Relaxed crystal structures

Y2NiMnO6 (P21/c), relaxed in r2SCAN+U+rVV10:
{"group": "P2_1/c", "cell": {"a": 5.208, "b": 5.529, "c": 9.076, "beta": 124.59}, "sites": [["Y", "4e", 0.2303, 0.0708, 0.749], ["Ni", "2a", 0, 0, 0], ["Mn", "2d", 0.5, 0, 0.5], ["O", "4e", 0.1513, 0.1876, 0.4491], ["O", "4e", 0.262, 0.7081, 0.4446], ["O", "4e", 0.3628, 0.0341, 0.258]]}

ZnMn2O4 (Fddd), relaxed in r2SCAN+U+rVV10:
{"group": "Fddd", "origin": 2, "cell": {"a": 8.034, "b": 8.11, "c": 9.214}, "sites": [["Zn", "8a", 0.125, 0.125, 0.125], ["Mn", "16d", 0.5, 0.5, 0.5], ["O", "32h", 0.0111, 0.012, 0.7451]]}

Mn2O3 (Fdd2), relaxed in r2SCAN+U:
{"group": "Fdd2", "cell": {"a": 13.121, "b": 9.922, "c": 3.11}, "sites": [["Mn", "16b", 0.0508, 0.1327, 0], ["O", "16b", 0.0793, 0.2719, 0.414], ["O", "8a", 0, 0, 0.6263]]}

YMnO3 (P21/m), relaxed in r2SCAN+U+rVV10:
{"group": "P2_1/m", "cell": {"a": 3.174, "b": 7.021, "c": 5.444, "beta": 113.74}, "sites": [["Y", "2e", 0.2286, 0.25, 0.5133], ["Mn", "2a", 0, 0, 0], ["O", "2e", 0.9449, 0.25, 0.8451], ["O", "4f", 0.5903, 0.0566, 0.2812]]}

YMnO3 (P21/c), relaxed in r2SCAN+U+rVV10:
{"group": "P2_1/c", "cell": {"a": 3.3, "b": 10.431, "c": 6.364, "beta": 95.84}, "sites": [["Y", "4e", 0.2077, 0.8325, 0.4227], ["Mn", "4e", 0.284, 0.0568, 0.1491], ["O", "4e", 0.2932, 0.2125, 0.294], ["O", "4e", 0.7089, 0.9833, 0.3407], ["O", "4e", 0.1937, 0.8886, 0.0288]]}

YNiMnO4 (P21), relaxed in r2SCAN+U+rVV10:
{"group": "P2_1", "cell": {"a": 3.122, "b": 9.718, "c": 5.239, "beta": 110.48}, "sites": [["Y", "2a", 0.3662, 0.25, 0.7804], ["Mn", "2a", 0.1367, 0.0642, 0.2664], ["Ni", "2a", 0.8712, 0.9315, 0.7312], ["O", "2a", 0.0491, 0.2416, 0.1038], ["O", "2a", 0.5477, -0.0041, 0.0054], ["O", "2a", 0.7296, 0.1166, 0.5479], ["O", "2a", 0.2335, 0.8904, 0.4406]]}

YMnO3 (P21/m), relaxed in r2SCAN+U:
{"group": "P2_1/m", "cell": {"a": 3.188, "b": 7.029, "c": 5.484, "beta": 114.05}, "sites": [["Y", "2e", 0.2278, 0.25, 0.514], ["Mn", "2a", 0, 0, 0], ["O", "2e", 0.9452, 0.25, 0.8447], ["O", "4f", 0.5884, 0.0565, 0.2817]]}
